Relaxed structures: Pm-3m LuPd(110) on P63mc MoN(10-10)

6 cells of LuPd(110) on 3 of MoN(10-10), with [1-11] along [1-210]; the film is strained by +1.7% and −2.5% in the plane and +0.7% along its normal. The learned potential PET-MAD placed the film on the substrate, for up to three pairs of terminations. DFT then relaxed up to 6 Å on each side of the interface, with the rest of the substrate held and the rest of the film rigid, and the same atoms of each slab alone.

The interface (30 Lu, 72 Mo, 72 N and 30 Pd atoms), relaxed in r2SCAN+rVV10:
204
Lattice="0 5.7333 0 -16.9112 0 0 0 0 38.4" pbc="T T F"
N -12.651 2.861 6.585
N -7.014 2.861 6.585
N -1.377 2.861 6.585
N -12.689 5.728 6.574
N -7.052 5.728 6.574
N -1.415 5.728 6.574
Mo -11.365 1.385 7.326
Mo -5.728 1.385 7.326
Mo -0.091 1.385 7.326
Mo -14.015 1.468 7.338
Mo -8.378 1.468 7.338
Mo -2.741 1.468 7.338
Mo -14.015 4.26 7.338
Mo -11.367 4.346 7.324
Mo -8.378 4.26 7.338
Mo -5.729 4.346 7.324
Mo -2.741 4.26 7.338
Mo -0.092 4.346 7.324
N -15.521 2.864 7.802
N -9.884 2.864 7.802
N -4.247 2.864 7.802
N -15.475 5.729 7.807
N -9.838 5.729 7.807
N -4.2 5.729 7.807
N -12.676 1.429 8.889
N -7.039 1.429 8.889
N -1.402 1.429 8.889
N -12.668 4.292 8.888
N -7.03 4.292 8.888
N -1.393 4.292 8.888
Mo -16.865 0.001 9.62
Mo -11.228 0.001 9.62
Mo -5.591 0.001 9.62
Mo -14.129 2.87 9.586
Mo -8.492 2.87 9.586
Mo -2.855 2.87 9.586
Mo -14.112 5.723 9.623
Mo -8.475 5.723 9.623
Mo -2.838 5.723 9.623
Mo -16.89 2.856 9.702
Mo -11.253 2.856 9.702
Mo -5.616 2.856 9.702
N -15.462 1.425 10.492
N -9.825 1.425 10.492
N -4.188 1.425 10.492
N -15.473 4.301 10.492
N -9.836 4.301 10.492
N -4.199 4.301 10.492
N -12.8 2.866 11.315
N -7.163 2.866 11.315
N -1.526 2.866 11.315
N -12.625 5.732 11.302
N -6.988 5.732 11.302
N -1.351 5.732 11.302
Mo -16.901 1.549 12.097
Mo -11.264 1.549 12.097
Mo -5.627 1.549 12.097
Mo -16.901 4.184 12.097
Mo -11.264 4.184 12.097
Mo -5.627 4.184 12.097
Mo -14.083 1.318 12.231
Mo -8.446 1.318 12.231
Mo -2.809 1.318 12.231
Mo -14.083 4.416 12.231
Mo -8.446 4.416 12.231
Mo -2.809 4.416 12.231
N -15.633 0 12.992
N -9.996 0 12.992
N -4.359 0 12.992
N -15.455 2.867 12.993
N -9.818 2.867 12.993
N -4.181 2.867 12.993
N -12.637 1.435 13.82
N -7 1.435 13.82
N -1.363 1.435 13.82
N -12.637 4.299 13.82
N -7 4.299 13.82
N -1.363 4.299 13.82
Mo -14.083 0 14.513
Mo -8.446 0 14.513
Mo -2.809 0 14.513
Mo -14.118 2.867 14.647
Mo -11.299 2.867 14.647
Mo -8.481 2.867 14.647
Mo -5.662 2.867 14.647
Mo -2.844 2.867 14.647
Mo -0.025 2.867 14.647
Mo -16.901 0 14.78
Mo -11.264 0 14.78
Mo -5.627 0 14.78
N -15.454 1.44 15.486
N -9.834 1.446 15.476
N -4.188 1.436 15.468
N -15.451 4.297 15.459
N -9.795 4.29 15.48
N -4.191 4.3 15.506
N -12.809 0.005 16.299
N -7.172 0.007 16.313
N -1.538 0.002 16.29
N -12.656 2.868 16.292
N -7.008 2.879 16.311
N -1.369 2.87 16.293
Mo -16.909 4.402 17.033
Mo -11.266 4.411 17.045
Mo -16.909 1.321 17.09
Mo -11.282 1.322 17.096
Mo -5.621 1.338 17.098
Mo -5.635 4.415 17.142
Mo -14.066 1.523 17.236
Mo -8.459 1.545 17.201
Mo -2.797 1.556 17.174
Mo -14.089 4.214 17.19
Mo -2.787 4.221 17.222
Mo -8.435 4.217 17.252
N -15.479 0.005 17.903
N -15.645 2.846 17.918
N -4.289 2.875 17.944
N -9.836 5.723 17.891
N -4.178 0.027 17.956
N -10.004 2.894 17.956
N -12.633 4.276 18.713
N -7.056 1.427 18.753
N -1.449 1.389 18.797
N -1.268 4.255 18.774
N -12.612 1.452 18.876
N -6.992 4.29 18.948
Mo -8.481 0.096 19.491
Mo -5.624 2.711 19.548
Mo -8.525 2.785 19.504
Mo -2.79 2.937 19.526
Mo -14.111 2.999 19.46
Mo -2.8 5.479 19.528
Mo -11.25 5.62 19.535
Mo -14.102 5.66 19.457
Mo -16.886 0.145 19.588
Mo -5.585 0.117 19.599
Mo -16.898 2.674 19.683
Mo -11.293 3.05 19.806
N -9.958 1.426 20.21
N -15.594 4.306 20.194
N -4.318 4.243 20.343
N -15.227 1.466 20.434
N -3.932 1.389 20.505
N -9.662 4.379 20.603
Pd -7.18 1.487 21.818
Pd -12.817 4.683 21.808
Lu -13.278 1.753 22.017
Pd -1.589 3.852 22.036
Lu -7.588 4.297 21.979
Lu -10.097 0.546 22.145
Lu -2.005 0.957 22.089
Lu -4.569 2.804 22.14
Lu -15.711 4.444 22.276
Pd -16.219 1.492 22.359
Pd -4.835 5.576 22.426
Pd -10.458 3.361 22.503
Lu -6.206 0.693 24.517
Pd -6.157 3.577 24.525
Lu -11.853 4.482 24.506
Pd -0.575 5.551 24.46
Pd -11.764 1.634 24.569
Pd -3.372 1.638 24.617
Lu -8.931 2.514 24.602
Lu -0.527 2.654 24.584
Pd -14.465 3.356 24.56
Lu -3.279 4.533 24.573
Pd -8.941 5.317 24.609
Lu -14.675 0.594 24.704
Lu -10.385 0.638 26.974
Lu -1.93 0.638 26.974
Pd -16.022 1.594 26.974
Pd -7.567 1.594 26.974
Lu -13.204 2.549 26.974
Lu -4.748 2.549 26.974
Pd -10.385 3.505 26.974
Pd -1.93 3.505 26.974
Lu -16.022 4.46 26.974
Lu -7.567 4.46 26.974
Pd -13.204 5.416 26.974
Pd -4.748 5.416 26.974
Lu -14.616 0.629 29.335
Lu -6.16 0.629 29.335
Lu -8.979 2.541 29.335
Lu -0.523 2.541 29.335
Lu -11.798 4.452 29.335
Lu -3.342 4.452 29.335
Pd -11.801 1.587 29.485
Pd -3.345 1.587 29.485
Pd -14.62 3.498 29.485
Pd -6.164 3.498 29.485
Pd -8.982 5.409 29.485
Pd -0.527 5.409 29.485
Pd -16.034 1.58 31.562
Pd -7.578 1.58 31.562
Pd -10.397 3.491 31.562
Pd -1.941 3.491 31.562
Pd -13.215 5.402 31.562
Pd -4.76 5.402 31.562
Lu -10.395 0.629 31.844
Lu -1.939 0.629 31.844
Lu -13.213 2.54 31.844
Lu -4.758 2.54 31.844
Lu -16.032 4.451 31.844
Lu -7.576 4.451 31.844

The strained slab of Pm-3m LuPd(110) alone (30 Lu and 30 Pd atoms), relaxed in r2SCAN+rVV10:
60
Lattice="0 5.7333 0 -16.9112 0 0 0 0 23.04" pbc="T T F"
Lu -10.332 0.587 6.697
Lu -1.877 0.586 6.697
Lu -13.152 2.496 6.697
Lu -4.695 2.498 6.697
Lu -15.969 4.409 6.697
Lu -7.515 4.408 6.697
Pd -7.514 1.54 6.95
Pd -10.335 3.452 6.949
Pd -13.151 5.362 6.95
Pd -4.698 5.363 6.95
Pd -15.971 1.541 6.95
Pd -1.877 3.452 6.95
Pd -11.743 1.543 9.043
Pd -3.285 1.542 9.043
Pd -14.557 3.453 9.043
Pd -6.105 3.454 9.043
Pd -8.922 5.364 9.043
Pd -0.469 5.365 9.043
Lu -14.559 0.587 9.137
Lu -6.103 0.587 9.137
Lu -8.922 2.498 9.137
Lu -0.466 2.499 9.137
Lu -11.74 4.41 9.137
Lu -3.285 4.41 9.137
Lu -10.331 0.59 11.521
Lu -1.875 0.59 11.521
Pd -15.968 1.546 11.521
Pd -7.512 1.546 11.521
Lu -13.149 2.501 11.521
Lu -4.693 2.501 11.521
Pd -10.331 3.457 11.521
Pd -1.875 3.457 11.521
Lu -15.968 4.412 11.521
Lu -7.512 4.412 11.521
Pd -13.149 5.368 11.521
Pd -4.693 5.368 11.521
Lu -14.561 0.581 13.883
Lu -6.106 0.581 13.883
Lu -8.924 2.493 13.883
Lu -0.469 2.493 13.883
Lu -11.743 4.404 13.883
Lu -3.287 4.404 13.883
Pd -11.746 1.539 14.033
Pd -3.291 1.539 14.033
Pd -14.565 3.45 14.033
Pd -6.109 3.45 14.033
Pd -8.928 5.361 14.033
Pd -0.472 5.361 14.033
Pd -15.979 1.532 16.109
Pd -7.523 1.532 16.109
Pd -10.342 3.443 16.109
Pd -1.886 3.443 16.109
Pd -13.161 5.354 16.109
Pd -4.705 5.354 16.109
Lu -10.34 0.581 16.391
Lu -1.885 0.581 16.391
Lu -13.159 2.492 16.391
Lu -4.703 2.492 16.391
Lu -15.977 4.403 16.391
Lu -7.521 4.403 16.391
